Relaxed structures from a DFT study of these cases:
- HfCl4 adsorbed on a full inhibitor layer of thiophene (bound by thiophene → C4H4S*; 2.7 per nm²) on bare W(110)
- the reaction HfCl4 → HfCl3* + Cl* at a full inhibitor layer of thiophene (bound by thiophene → C4H4S*; 2.7 per nm²) on bare W(110)
- HfCl4 adsorbed on a full inhibitor layer of thiophene (bound by thiophene → C4H4S*; 2.7 per nm²), less one molecule per cell, on bare W(110)
- the reaction HfCl4 → HfCl3* + Cl* at a full inhibitor layer of thiophene (bound by thiophene → C4H4S*; 2.7 per nm²), less one molecule per cell, on bare W(110)

They can include metastable forms and reference structures, such as a clean host or a free molecule. Learned potentials proposed many of the starting structures, and made any amorphous part.

A slab (C16Cl4H16HfS4W84), relaxed in r2SCAN+rVV10 with the first 42 atoms held:
125
Lattice="12.9382 0 0 -5.9863 11.47 0 0 0 27.5" pbc="T T F"
W 3.862 0.273 6
W 11.586 0.819 6
W 6.373 1.365 6
W 1.159 1.912 6
W 8.883 2.458 6
W 3.669 3.004 6
W -1.545 3.55 6
W 6.179 4.096 6
W 0.965 4.643 6
W 8.69 5.189 6
W 3.476 5.735 6
W -1.738 6.281 6
W 5.986 6.827 6
W 0.772 7.374 6
W 8.497 7.92 6
W 3.283 8.466 6
W -1.931 9.012 6
W 5.793 9.558 6
W 0.579 10.104 6
W -4.635 10.651 6
W 3.09 11.197 6
W 0 0 8.235
W 7.724 0.546 8.235
W 2.51 1.092 8.235
W 10.235 1.639 8.235
W 5.021 2.185 8.235
W -0.193 2.731 8.235
W 7.531 3.277 8.235
W 2.317 3.823 8.235
W 10.042 4.37 8.235
W 4.828 4.916 8.235
W -0.386 5.462 8.235
W 7.338 6.008 8.235
W 2.124 6.554 8.235
W -3.09 7.101 8.235
W 4.635 7.647 8.235
W -0.579 8.193 8.235
W 7.145 8.739 8.235
W 1.931 9.285 8.235
W -3.283 9.832 8.235
W 4.441 10.378 8.235
W -0.772 10.924 8.235
W 1.171 1.903 10.439
W 0.961 4.631 10.447
W 3.87 0.272 10.498
W 11.57 0.807 10.476
W 6.371 1.365 10.467
W 8.9 2.454 10.463
W 3.663 3.011 10.479
W -1.525 3.571 10.47
W 6.167 4.078 10.49
W 8.692 5.204 10.477
W 3.471 5.742 10.455
W -1.744 6.276 10.472
W 5.994 6.813 10.467
W 0.78 7.361 10.475
W 8.494 7.932 10.483
W 3.294 8.497 10.471
W -1.926 9.008 10.472
W 5.787 9.549 10.462
W 0.576 10.126 10.467
W -4.635 10.655 10.461
W 3.079 11.193 10.474
W 10.289 1.643 12.623
W 7.578 3.326 12.641
W 2.312 3.833 12.618
W 2.124 6.573 12.605
W -0.589 8.216 12.622
W 7.101 8.698 12.616
W -5.949 11.458 12.623
W 7.726 0.596 12.69
W 2.504 1.065 12.692
W -0.149 2.675 12.652
W 10.055 4.328 12.712
W 4.815 4.984 12.717
W 7.312 5.982 12.666
W -3.086 7.072 12.69
W 4.591 7.623 12.672
W 1.889 9.307 12.689
W -3.342 9.817 12.731
W -0.794 10.955 12.726
W 4.987 2.207 12.778
W -0.29 5.489 12.769
W 4.514 10.418 12.788
C 4.046 3.539 14.193
C -4.295 11.126 14.239
C 0.465 4.085 14.259
C 5.236 9.034 14.29
S -1.903 5.824 14.536
C 2.977 7.955 14.548
S -1.671 9.318 14.499
S 2.818 10.753 14.532
S 6.688 2.088 14.562
C 11.168 3.009 14.557
H 3.043 3.287 14.601
H -5.374 11.17 14.603
C 7.15 3.866 14.715
Cl 8.083 7.286 14.659
C -0.322 3.014 14.811
C 10.317 4.189 14.812
H 1.389 4.294 14.815
C 4.422 7.997 14.841
C 2.071 9.107 14.784
H 6.173 9.181 14.842
C 2.479 0.724 14.908
C 3.926 0.662 14.934
H 10.681 2.091 14.944
C 4.67 4.577 14.947
C 6.057 4.827 14.906
H 2.493 7.028 14.919
C -1.125 11.007 14.941
H 7.941 3.975 15.446
H 1.995 1.51 15.48
H 4.34 1.494 15.49
H 4.055 5.244 15.547
H 6.36 5.7 15.473
H 0.06 2.347 15.579
H 4.814 7.335 15.609
H 1.362 9.064 15.605
H -0.278 11.063 15.618
H 9.658 4.176 15.672
Hf -3.35 10.165 16.288
Cl 7.332 10.149 16.992
Cl -2.812 8.113 17.343
Cl 3.496 0.074 17.986

A slab (C16Cl4H16HfS4W84), relaxed in r2SCAN+rVV10 with the first 42 atoms held:
125
Lattice="12.9382 0 0 -5.9863 11.47 0 0 0 27.5" pbc="T T F"
W 3.862 0.273 6
W 11.586 0.819 6
W 6.373 1.365 6
W 1.159 1.912 6
W 8.883 2.458 6
W 3.669 3.004 6
W -1.545 3.55 6
W 6.179 4.096 6
W 0.965 4.643 6
W 8.69 5.189 6
W 3.476 5.735 6
W -1.738 6.281 6
W 5.986 6.827 6
W 0.772 7.374 6
W 8.497 7.92 6
W 3.283 8.466 6
W -1.931 9.012 6
W 5.793 9.558 6
W 0.579 10.104 6
W -4.635 10.651 6
W 3.09 11.197 6
W 0 0 8.235
W 7.724 0.546 8.235
W 2.51 1.092 8.235
W 10.235 1.639 8.235
W 5.021 2.185 8.235
W -0.193 2.731 8.235
W 7.531 3.277 8.235
W 2.317 3.823 8.235
W 10.042 4.37 8.235
W 4.828 4.916 8.235
W -0.386 5.462 8.235
W 7.338 6.008 8.235
W 2.124 6.554 8.235
W -3.09 7.101 8.235
W 4.635 7.647 8.235
W -0.579 8.193 8.235
W 7.145 8.739 8.235
W 1.931 9.285 8.235
W -3.283 9.832 8.235
W 4.441 10.378 8.235
W -0.772 10.924 8.235
W 1.162 1.911 10.444
W 3.864 0.268 10.506
W 11.566 0.813 10.477
W 6.365 1.358 10.479
W 8.89 2.456 10.474
W 3.66 3.011 10.48
W -1.536 3.578 10.481
W 6.16 4.063 10.478
W 0.963 4.631 10.466
W 8.68 5.195 10.463
W 3.472 5.744 10.452
W -1.746 6.28 10.476
W 5.995 6.813 10.452
W 0.782 7.358 10.473
W 8.503 7.942 10.454
W 3.302 8.495 10.479
W -1.916 9.011 10.466
W 5.793 9.548 10.468
W 0.583 10.116 10.464
W -4.637 10.662 10.459
W 3.086 11.19 10.469
W 0.046 0.025 12.63
W 10.288 1.649 12.635
W 2.304 3.833 12.633
W 7.312 6.036 12.605
W 2.136 6.577 12.611
W -3.121 7.053 12.63
W -0.588 8.234 12.642
W 7.095 8.674 12.612
W 7.74 0.566 12.685
W 2.509 1.078 12.699
W -0.166 2.692 12.671
W 7.581 3.3 12.689
W 10.009 4.33 12.742
W 4.82 4.968 12.696
W 4.603 7.598 12.697
W 1.897 9.297 12.694
W -3.363 9.771 12.73
W -0.805 10.927 12.736
W 4.959 2.191 12.791
W -0.308 5.516 12.765
W 4.535 10.414 12.777
C 0.49 4.121 14.245
C 5.373 9.014 14.235
C -4.327 11.104 14.166
C 4.175 3.559 14.283
S 6.645 1.93 14.539
S -1.94 5.877 14.526
S 2.869 10.733 14.528
C 11.189 3.067 14.633
C 6.343 4.734 14.615
S -1.793 9.266 14.557
H -5.387 11.065 14.589
C 3.11 7.948 14.657
H 6.388 9.04 14.704
C -0.3 3.077 14.84
H 3.217 3.341 14.78
C 7.276 3.598 14.772
C 10.319 4.237 14.845
H 1.452 4.288 14.764
C 2.171 9.081 14.796
C 4.912 4.632 14.875
C 4.557 8.014 14.868
C -1.171 10.922 14.925
C 2.445 0.547 14.969
H 10.71 2.157 15.035
H 6.798 5.654 15.018
H 2.656 7.039 15.083
C 3.84 0.495 15.151
H 1.924 1.296 15.563
H 0.109 2.399 15.583
H 7.973 3.643 15.598
H 4.447 5.308 15.586
H 5.008 7.318 15.568
H 1.441 9.04 15.596
H -0.32 10.915 15.603
H 4.237 1.329 15.722
H 9.63 4.24 15.678
Cl 8.426 7.579 16.14
Cl 0.14 7.215 16.74
Hf -2.222 7.536 16.86
Cl -2.241 9.482 18.124
Cl -2.579 5.773 18.338

A slab (C16Cl4H16HfS4W84), relaxed in r2SCAN+rVV10 with the first 42 atoms held:
125
Lattice="12.9382 0 0 -5.9863 11.47 0 0 0 27.5" pbc="T T F"
W 3.862 0.273 6
W 11.586 0.819 6
W 6.373 1.365 6
W 1.159 1.912 6
W 8.883 2.458 6
W 3.669 3.004 6
W -1.545 3.55 6
W 6.179 4.096 6
W 0.965 4.643 6
W 8.69 5.189 6
W 3.476 5.735 6
W -1.738 6.281 6
W 5.986 6.827 6
W 0.772 7.374 6
W 8.497 7.92 6
W 3.283 8.466 6
W -1.931 9.012 6
W 5.793 9.558 6
W 0.579 10.104 6
W -4.635 10.651 6
W 3.09 11.197 6
W 0 0 8.235
W 7.724 0.546 8.235
W 2.51 1.092 8.235
W 10.235 1.639 8.235
W 5.021 2.185 8.235
W -0.193 2.731 8.235
W 7.531 3.277 8.235
W 2.317 3.823 8.235
W 10.042 4.37 8.235
W 4.828 4.916 8.235
W -0.386 5.462 8.235
W 7.338 6.008 8.235
W 2.124 6.554 8.235
W -3.09 7.101 8.235
W 4.635 7.647 8.235
W -0.579 8.193 8.235
W 7.145 8.739 8.235
W 1.931 9.285 8.235
W -3.283 9.832 8.235
W 4.441 10.378 8.235
W -0.772 10.924 8.235
W 1.164 1.911 10.441
W 3.864 0.266 10.503
W 11.566 0.81 10.477
W 6.366 1.357 10.482
W 8.894 2.455 10.469
W 3.663 3.01 10.484
W -1.533 3.578 10.477
W 6.161 4.062 10.478
W 0.962 4.633 10.464
W 8.684 5.198 10.465
W 3.47 5.744 10.452
W -1.745 6.279 10.476
W 5.997 6.813 10.457
W 0.777 7.357 10.473
W 8.505 7.941 10.46
W 3.301 8.495 10.476
W -1.92 9.01 10.47
W 5.789 9.548 10.467
W 0.581 10.117 10.462
W -4.636 10.657 10.462
W 3.085 11.193 10.469
W 0.041 0.025 12.625
W 10.288 1.639 12.634
W 2.308 3.835 12.63
W 7.314 6.037 12.609
W 2.135 6.572 12.608
W -0.579 8.228 12.635
W 7.089 8.677 12.62
W 7.753 0.568 12.696
W 2.507 1.079 12.69
W -0.161 2.692 12.665
W 7.587 3.3 12.659
W 10.027 4.328 12.733
W 4.83 4.968 12.698
W -3.121 7.049 12.65
W 4.594 7.602 12.699
W 1.899 9.297 12.671
W -3.372 9.768 12.748
W -0.805 10.928 12.725
W 4.957 2.195 12.804
W -0.309 5.512 12.773
W 4.528 10.407 12.791
C 5.375 9.014 14.233
C -4.321 11.12 14.169
C 4.154 3.572 14.276
C 0.487 4.114 14.252
S 6.664 1.99 14.547
S -1.964 5.862 14.528
S -1.731 9.356 14.519
C 11.196 3.038 14.599
C 6.283 4.794 14.647
S 2.845 10.69 14.567
H -5.383 11.092 14.58
H 3.182 3.348 14.747
C 7.253 3.684 14.736
C 3.133 7.908 14.682
H 6.41 9.026 14.677
C -0.297 3.057 14.831
C 10.319 4.201 14.828
H 1.448 4.277 14.77
C 2.154 9.013 14.769
C 2.44 0.59 14.947
C 4.861 4.654 14.888
C 4.574 8.005 14.878
C -1.141 11.025 14.891
H 10.717 2.117 14.985
C 3.847 0.589 15.076
H 6.713 5.72 15.06
H 2.71 6.987 15.111
H 1.912 1.336 15.538
H 7.978 3.747 15.536
H 5.05 7.291 15.544
H 1.395 8.953 15.544
H 4.229 1.438 15.635
H 0.11 2.373 15.57
H 4.355 5.34 15.56
H -0.3 11.04 15.582
H 9.64 4.177 15.671
Cl 6.043 11.339 16.801
Cl 8.701 1.668 17.367
Cl 2.985 9.313 18.037
Hf 4.056 11.356 17.971
Cl 10.64 0.31 20.149

A slab (C16H16S4W84), relaxed in r2SCAN+rVV10 with the first 42 atoms held:
120
Lattice="12.9382 0 0 -5.9863 11.47 0 0 0 22.5" pbc="T T F"
W 3.862 0.273 6
W 11.586 0.819 6
W 6.373 1.365 6
W 1.159 1.912 6
W 8.883 2.458 6
W 3.669 3.004 6
W -1.545 3.55 6
W 6.179 4.096 6
W 0.965 4.643 6
W 8.69 5.189 6
W 3.476 5.735 6
W -1.738 6.281 6
W 5.986 6.827 6
W 0.772 7.374 6
W 8.497 7.92 6
W 3.283 8.466 6
W -1.931 9.012 6
W 5.793 9.558 6
W 0.579 10.104 6
W -4.635 10.651 6
W 3.09 11.197 6
W 0 0 8.235
W 7.724 0.546 8.235
W 2.51 1.092 8.235
W 10.235 1.639 8.235
W 5.021 2.185 8.235
W -0.193 2.731 8.235
W 7.531 3.277 8.235
W 2.317 3.823 8.235
W 10.042 4.37 8.235
W 4.828 4.916 8.235
W -0.386 5.462 8.235
W 7.338 6.008 8.235
W 2.124 6.554 8.235
W -3.09 7.101 8.235
W 4.635 7.647 8.235
W -0.579 8.193 8.235
W 7.145 8.739 8.235
W 1.931 9.285 8.235
W -3.283 9.832 8.235
W 4.441 10.378 8.235
W -0.772 10.924 8.235
W 1.164 1.91 10.441
W 3.864 0.267 10.504
W 11.566 0.809 10.477
W 6.365 1.357 10.481
W 8.894 2.456 10.468
W 3.663 3.01 10.485
W -1.533 3.578 10.476
W 6.161 4.062 10.478
W 0.963 4.633 10.464
W 8.684 5.198 10.465
W 3.471 5.744 10.451
W -1.745 6.279 10.476
W 5.996 6.813 10.456
W 0.777 7.357 10.474
W 8.505 7.941 10.46
W 3.301 8.496 10.476
W -1.92 9.01 10.471
W 5.789 9.549 10.466
W 0.581 10.116 10.462
W -4.635 10.658 10.462
W 3.084 11.193 10.469
W 0.043 0.024 12.627
W 10.288 1.641 12.631
W 2.309 3.836 12.631
W 7.314 6.037 12.608
W 2.135 6.572 12.608
W -0.577 8.227 12.637
W 7.091 8.677 12.62
W 7.746 0.571 12.687
W 2.508 1.08 12.693
W -0.159 2.692 12.663
W 7.587 3.301 12.661
W 10.027 4.329 12.732
W 4.829 4.968 12.699
W -3.121 7.05 12.651
W 4.598 7.604 12.695
W 1.899 9.298 12.677
W -0.805 10.927 12.725
W 4.959 2.195 12.807
W -0.307 5.51 12.776
W -3.374 9.77 12.75
W 4.532 10.408 12.793
C 5.372 9.012 14.238
C -4.325 11.123 14.176
C 4.152 3.571 14.275
C 0.481 4.11 14.256
S -1.964 5.865 14.528
S -1.731 9.356 14.519
S 2.842 10.702 14.543
S 6.67 1.993 14.554
C 11.188 3.039 14.6
H -5.389 11.103 14.59
H 3.178 3.349 14.744
C 7.253 3.691 14.737
C 6.278 4.797 14.652
C 3.122 7.918 14.662
H 6.405 9.02 14.684
C -0.304 3.05 14.83
C 10.316 4.206 14.827
H 1.442 4.274 14.774
C 2.157 9.032 14.782
C 2.442 0.593 14.948
C 4.856 4.653 14.89
C 4.566 8 14.869
C -1.139 11.026 14.887
H 10.707 2.119 14.985
C 3.851 0.593 15.068
H 6.705 5.725 15.064
H 2.688 6.994 15.078
H 1.92 1.344 15.538
H 7.979 3.758 15.536
H 5.03 7.287 15.544
H 4.234 1.442 15.624
H 0.101 2.362 15.567
H 4.345 5.342 15.556
H 1.407 8.976 15.566
H -0.3 11.04 15.579
H 9.633 4.187 15.666

A slab (C16Cl4H16HfS4W84), relaxed in r2SCAN+rVV10 with the first 42 atoms held:
125
Lattice="12.9382 0 0 -5.9863 11.47 0 0 0 27.5" pbc="T T F"
W 3.862 0.273 6
W 11.586 0.819 6
W 6.373 1.365 6
W 1.159 1.912 6
W 8.883 2.458 6
W 3.669 3.004 6
W -1.545 3.55 6
W 6.179 4.096 6
W 0.965 4.643 6
W 8.69 5.189 6
W 3.476 5.735 6
W -1.738 6.281 6
W 5.986 6.827 6
W 0.772 7.374 6
W 8.497 7.92 6
W 3.283 8.466 6
W -1.931 9.012 6
W 5.793 9.558 6
W 0.579 10.104 6
W -4.635 10.651 6
W 3.09 11.197 6
W 0 0 8.235
W 7.724 0.546 8.235
W 2.51 1.092 8.235
W 10.235 1.639 8.235
W 5.021 2.185 8.235
W -0.193 2.731 8.235
W 7.531 3.277 8.235
W 2.317 3.823 8.235
W 10.042 4.37 8.235
W 4.828 4.916 8.235
W -0.386 5.462 8.235
W 7.338 6.008 8.235
W 2.124 6.554 8.235
W -3.09 7.101 8.235
W 4.635 7.647 8.235
W -0.579 8.193 8.235
W 7.145 8.739 8.235
W 1.931 9.285 8.235
W -3.283 9.832 8.235
W 4.441 10.378 8.235
W -0.772 10.924 8.235
W 1.172 1.903 10.44
W 0.962 4.631 10.448
W 3.871 0.272 10.499
W 11.569 0.807 10.475
W 6.37 1.365 10.468
W 8.899 2.455 10.464
W 3.663 3.011 10.479
W -1.525 3.571 10.47
W 6.166 4.079 10.49
W 8.692 5.204 10.477
W 3.471 5.742 10.455
W -1.743 6.275 10.471
W 5.994 6.813 10.468
W 0.78 7.36 10.473
W 8.494 7.933 10.483
W 3.294 8.497 10.472
W -1.925 9.008 10.47
W 5.788 9.55 10.463
W 0.576 10.127 10.467
W -4.635 10.655 10.46
W 3.078 11.193 10.475
W 10.29 1.644 12.624
W 7.58 3.328 12.645
W 2.311 3.835 12.619
W 2.123 6.573 12.604
W -0.586 8.217 12.617
W 7.1 8.701 12.617
W -5.948 11.457 12.624
W 7.726 0.594 12.692
W 2.507 1.064 12.69
W -0.149 2.673 12.65
W 10.055 4.326 12.713
W 4.815 4.984 12.717
W 7.313 5.986 12.662
W -3.084 7.07 12.693
W 4.589 7.623 12.674
W 1.887 9.309 12.688
W -3.343 9.817 12.729
W -0.795 10.954 12.733
W 4.986 2.207 12.778
W -0.294 5.489 12.769
W 4.514 10.418 12.791
C 4.047 3.54 14.193
C -4.291 11.128 14.234
C 0.465 4.085 14.257
C 5.234 9.034 14.294
S -1.902 5.823 14.541
C 2.976 7.952 14.549
S -1.677 9.301 14.49
S 2.817 10.752 14.532
S 6.686 2.081 14.557
C 11.167 3.009 14.561
H 3.043 3.289 14.6
H -5.37 11.166 14.599
C 7.151 3.858 14.719
Cl 8.087 7.287 14.654
C -0.323 3.014 14.81
C 10.316 4.19 14.814
H 1.387 4.296 14.816
C 4.421 7.997 14.844
C 2.069 9.104 14.782
H 6.171 9.182 14.845
C 2.482 0.724 14.907
C 3.93 0.655 14.92
H 10.679 2.093 14.948
C 4.672 4.577 14.948
C 6.06 4.82 14.911
H 2.493 7.025 14.92
C -1.137 10.984 14.957
H 2.002 1.509 15.483
H 4.354 1.486 15.47
H 7.94 3.961 15.454
H 4.058 5.245 15.546
H 6.365 5.694 15.477
H 0.061 2.347 15.578
H 4.814 7.335 15.611
H 1.36 9.061 15.603
H -0.287 11.043 15.629
H 9.655 4.177 15.673
Hf -3.32 10.166 16.289
Cl 7.356 10.16 16.987
Cl -2.801 8.114 17.358
Cl 3.527 0.079 17.984

A slab (C12Cl4H12HfS3W84), relaxed in r2SCAN+rVV10 with the first 42 atoms held:
116
Lattice="12.9382 0 0 -5.9863 11.47 0 0 0 25" pbc="T T F"
W 3.862 0.273 6
W 11.586 0.819 6
W 6.373 1.365 6
W 1.159 1.912 6
W 8.883 2.458 6
W 3.669 3.004 6
W -1.545 3.55 6
W 6.179 4.096 6
W 0.965 4.643 6
W 8.69 5.189 6
W 3.476 5.735 6
W -1.738 6.281 6
W 5.986 6.827 6
W 0.772 7.374 6
W 8.497 7.92 6
W 3.283 8.466 6
W -1.931 9.012 6
W 5.793 9.558 6
W 0.579 10.104 6
W -4.635 10.651 6
W 3.09 11.197 6
W 0 0 8.235
W 7.724 0.546 8.235
W 2.51 1.092 8.235
W 10.235 1.639 8.235
W 5.021 2.185 8.235
W -0.193 2.731 8.235
W 7.531 3.277 8.235
W 2.317 3.823 8.235
W 10.042 4.37 8.235
W 4.828 4.916 8.235
W -0.386 5.462 8.235
W 7.338 6.008 8.235
W 2.124 6.554 8.235
W -3.09 7.101 8.235
W 4.635 7.647 8.235
W -0.579 8.193 8.235
W 7.145 8.739 8.235
W 1.931 9.285 8.235
W -3.283 9.832 8.235
W 4.441 10.378 8.235
W -0.772 10.924 8.235
W 1.162 1.913 10.427
W 0.576 10.112 10.448
W 3.849 0.249 10.468
W 11.573 0.805 10.482
W 6.362 1.376 10.476
W 8.888 2.474 10.484
W 3.678 3.012 10.476
W -1.532 3.574 10.472
W 6.192 4.113 10.479
W 0.973 4.636 10.465
W 8.683 5.19 10.475
W 3.486 5.741 10.471
W -1.743 6.281 10.478
W 5.992 6.81 10.463
W 0.777 7.362 10.478
W 8.498 7.937 10.473
W 3.296 8.495 10.47
W -1.924 9.016 10.482
W 5.79 9.552 10.472
W -4.632 10.659 10.476
W 3.077 11.205 10.47
W 7.771 0.542 12.63
W 10.289 1.639 12.631
W 5.024 2.23 12.595
W -0.182 2.684 12.647
W 2.275 3.852 12.627
W 2.128 6.586 12.608
W -3.091 7.074 12.631
W 7.102 8.713 12.609
W 0.065 0.029 12.651
W 2.539 1.163 12.66
W 7.549 3.258 12.729
W 10.017 4.344 12.715
W 4.786 4.926 12.722
W 7.318 5.979 12.72
W 4.622 7.604 12.675
W -0.578 8.246 12.658
W 1.908 9.281 12.683
W -0.749 10.98 12.699
W -0.327 5.522 12.771
W -3.361 9.796 12.783
W 4.552 10.405 12.782
C 0.48 4.089 14.227
C 5.361 8.995 14.24
C -4.19 11.23 14.214
S -1.995 5.854 14.523
S -1.656 9.474 14.537
S 2.848 10.743 14.519
C 11.149 3.047 14.6
C 3.082 7.953 14.634
C 4.073 0.795 14.652
H 1.471 4.148 14.724
H 6.381 9.018 14.705
H -5.216 11.213 14.685
C 2.622 0.771 14.835
C -0.338 3.066 14.823
C 10.252 4.201 14.822
C 2.149 9.088 14.791
C -0.971 11.141 14.806
C 4.53 8.001 14.858
H 10.683 2.126 14.997
H 2.632 7.037 15.048
H 4.519 1.716 15.053
Cl 7.498 2.37 15.208
Hf 6.357 4.495 15.206
Cl 3.937 4.555 15.218
Cl 7.652 6.523 15.228
H 2.195 1.493 15.526
H 0.069 2.37 15.552
H 4.947 7.304 15.579
H 1.405 9.045 15.581
H -0.22 11.191 15.589
H 9.554 4.174 15.65
Cl 6.349 4.52 17.613

A slab (C12Cl4H12HfS3W84), relaxed in r2SCAN+rVV10 with the first 42 atoms held:
116
Lattice="12.9382 0 0 -5.9863 11.47 0 0 0 25" pbc="T T F"
W 3.862 0.273 6
W 11.586 0.819 6
W 6.373 1.365 6
W 1.159 1.912 6
W 8.883 2.458 6
W 3.669 3.004 6
W -1.545 3.55 6
W 6.179 4.096 6
W 0.965 4.643 6
W 8.69 5.189 6
W 3.476 5.735 6
W -1.738 6.281 6
W 5.986 6.827 6
W 0.772 7.374 6
W 8.497 7.92 6
W 3.283 8.466 6
W -1.931 9.012 6
W 5.793 9.558 6
W 0.579 10.104 6
W -4.635 10.651 6
W 3.09 11.197 6
W 0 0 8.235
W 7.724 0.546 8.235
W 2.51 1.092 8.235
W 10.235 1.639 8.235
W 5.021 2.185 8.235
W -0.193 2.731 8.235
W 7.531 3.277 8.235
W 2.317 3.823 8.235
W 10.042 4.37 8.235
W 4.828 4.916 8.235
W -0.386 5.462 8.235
W 7.338 6.008 8.235
W 2.124 6.554 8.235
W -3.09 7.101 8.235
W 4.635 7.647 8.235
W -0.579 8.193 8.235
W 7.145 8.739 8.235
W 1.931 9.285 8.235
W -3.283 9.832 8.235
W 4.441 10.378 8.235
W -0.772 10.924 8.235
W 1.156 1.908 10.434
W 0.972 4.624 10.448
W 0.578 10.096 10.441
W 3.847 0.245 10.465
W 11.58 0.791 10.474
W 6.371 1.381 10.452
W 8.896 2.477 10.483
W 3.679 3.006 10.466
W -1.547 3.57 10.491
W 6.183 4.1 10.482
W 8.682 5.205 10.486
W 3.471 5.732 10.459
W -1.738 6.289 10.465
W 5.992 6.815 10.455
W 0.766 7.362 10.49
W 8.489 7.948 10.478
W 3.292 8.488 10.466
W -1.933 8.994 10.504
W 5.787 9.549 10.47
W -4.629 10.65 10.486
W 3.084 11.207 10.481
W 7.745 0.594 12.629
W 4.987 2.192 12.622
W -0.164 2.657 12.628
W 7.478 3.235 12.648
W 2.313 3.865 12.646
W 2.137 6.564 12.615
W 4.613 7.59 12.637
W -0.725 10.955 12.601
W -5.924 11.456 12.635
W 2.54 1.143 12.657
W 10.263 1.683 12.72
W 10.065 4.352 12.73
W 4.778 4.877 12.664
W -0.348 5.437 12.713
W 7.364 6.043 12.667
W -3.162 7.054 12.707
W -0.609 8.199 12.74
W 7.072 8.686 12.672
W 1.888 9.264 12.693
W 4.53 10.42 12.772
W -3.368 9.8 12.85
C 0.501 4.073 14.16
C 5.264 8.987 14.219
C -4.178 11.257 14.264
C 10.2 3.088 14.443
S -1.533 6.571 14.455
S -1.583 9.687 14.531
S 2.812 10.802 14.493
C 4.034 0.964 14.624
H 1.547 4.228 14.591
Cl 6.5 4.713 14.572
C 2.968 7.988 14.565
H 6.264 9.022 14.717
H -5.205 11.224 14.724
C -0.945 11.353 14.702
C 4.422 7.979 14.801
C 2.08 9.149 14.795
C 2.601 0.832 14.855
C -0.145 3.017 14.896
H 2.484 7.068 14.95
C 11.435 2.584 14.959
H 4.43 1.898 15.053
H 9.355 2.831 15.084
H 2.15 1.56 15.52
H 0.498 2.428 15.544
H 4.814 7.269 15.521
H -0.172 11.443 15.46
H 1.363 9.132 15.609
H 11.338 1.751 15.66
Hf 9.025 7.062 15.657
Cl 9.16 5.014 16.743
Cl 7.035 7.776 16.678
Cl -2.626 8.349 17.147

A slab (C12Cl4H12HfS3W84), relaxed in r2SCAN+rVV10 with the first 42 atoms held:
116
Lattice="12.9382 0 0 -5.9863 11.47 0 0 0 25" pbc="T T F"
W 3.862 0.273 6
W 11.586 0.819 6
W 6.373 1.365 6
W 1.159 1.912 6
W 8.883 2.458 6
W 3.669 3.004 6
W -1.545 3.55 6
W 6.179 4.096 6
W 0.965 4.643 6
W 8.69 5.189 6
W 3.476 5.735 6
W -1.738 6.281 6
W 5.986 6.827 6
W 0.772 7.374 6
W 8.497 7.92 6
W 3.283 8.466 6
W -1.931 9.012 6
W 5.793 9.558 6
W 0.579 10.104 6
W -4.635 10.651 6
W 3.09 11.197 6
W 0 0 8.235
W 7.724 0.546 8.235
W 2.51 1.092 8.235
W 10.235 1.639 8.235
W 5.021 2.185 8.235
W -0.193 2.731 8.235
W 7.531 3.277 8.235
W 2.317 3.823 8.235
W 10.042 4.37 8.235
W 4.828 4.916 8.235
W -0.386 5.462 8.235
W 7.338 6.008 8.235
W 2.124 6.554 8.235
W -3.09 7.101 8.235
W 4.635 7.647 8.235
W -0.579 8.193 8.235
W 7.145 8.739 8.235
W 1.931 9.285 8.235
W -3.283 9.832 8.235
W 4.441 10.378 8.235
W -0.772 10.924 8.235
W 1.163 1.913 10.427
W 0.576 10.112 10.447
W 3.85 0.249 10.468
W 11.573 0.805 10.482
W 6.362 1.376 10.475
W 8.888 2.473 10.483
W 3.678 3.012 10.475
W -1.531 3.575 10.472
W 6.192 4.113 10.479
W 0.973 4.636 10.465
W 8.683 5.19 10.474
W 3.485 5.742 10.471
W -1.742 6.28 10.477
W 5.992 6.81 10.463
W 0.777 7.362 10.478
W 8.498 7.937 10.474
W 3.296 8.494 10.47
W -1.924 9.015 10.483
W 5.789 9.552 10.472
W -4.632 10.659 10.476
W 3.077 11.205 10.469
W 7.771 0.542 12.63
W 10.289 1.639 12.63
W 5.024 2.23 12.596
W -0.181 2.684 12.648
W 2.277 3.853 12.625
W 2.126 6.587 12.609
W -3.095 7.074 12.632
W 7.1 8.712 12.609
W 0.065 0.029 12.652
W 2.538 1.162 12.659
W 7.548 3.256 12.727
W 10.017 4.343 12.713
W 4.785 4.926 12.725
W 7.316 5.978 12.722
W 4.621 7.602 12.675
W -0.578 8.246 12.659
W 1.907 9.281 12.683
W -0.749 10.981 12.7
W -0.328 5.521 12.771
W -3.361 9.795 12.784
W 4.552 10.405 12.781
C 0.481 4.091 14.227
C 5.359 8.995 14.24
C -4.188 11.231 14.215
S -1.998 5.854 14.523
S -1.657 9.475 14.537
S 2.849 10.744 14.518
C 11.15 3.048 14.602
C 3.078 7.956 14.63
C 4.075 0.795 14.652
H 1.472 4.149 14.724
H 6.378 9.017 14.708
H -5.215 11.214 14.686
C 2.624 0.772 14.834
C -0.336 3.068 14.822
C 10.252 4.201 14.82
C 2.146 9.092 14.791
C -0.97 11.14 14.806
C 4.526 8.001 14.855
H 10.684 2.127 15.001
H 2.625 7.041 15.043
H 4.522 1.715 15.053
Cl 7.51 2.352 15.199
Hf 6.359 4.474 15.206
Cl 3.942 4.573 15.228
Cl 7.636 6.511 15.234
H 2.198 1.496 15.524
H 0.072 2.372 15.551
H 9.55 4.172 15.646
H 4.941 7.304 15.578
H 1.403 9.049 15.582
H -0.218 11.189 15.587
Cl 6.367 4.459 17.613
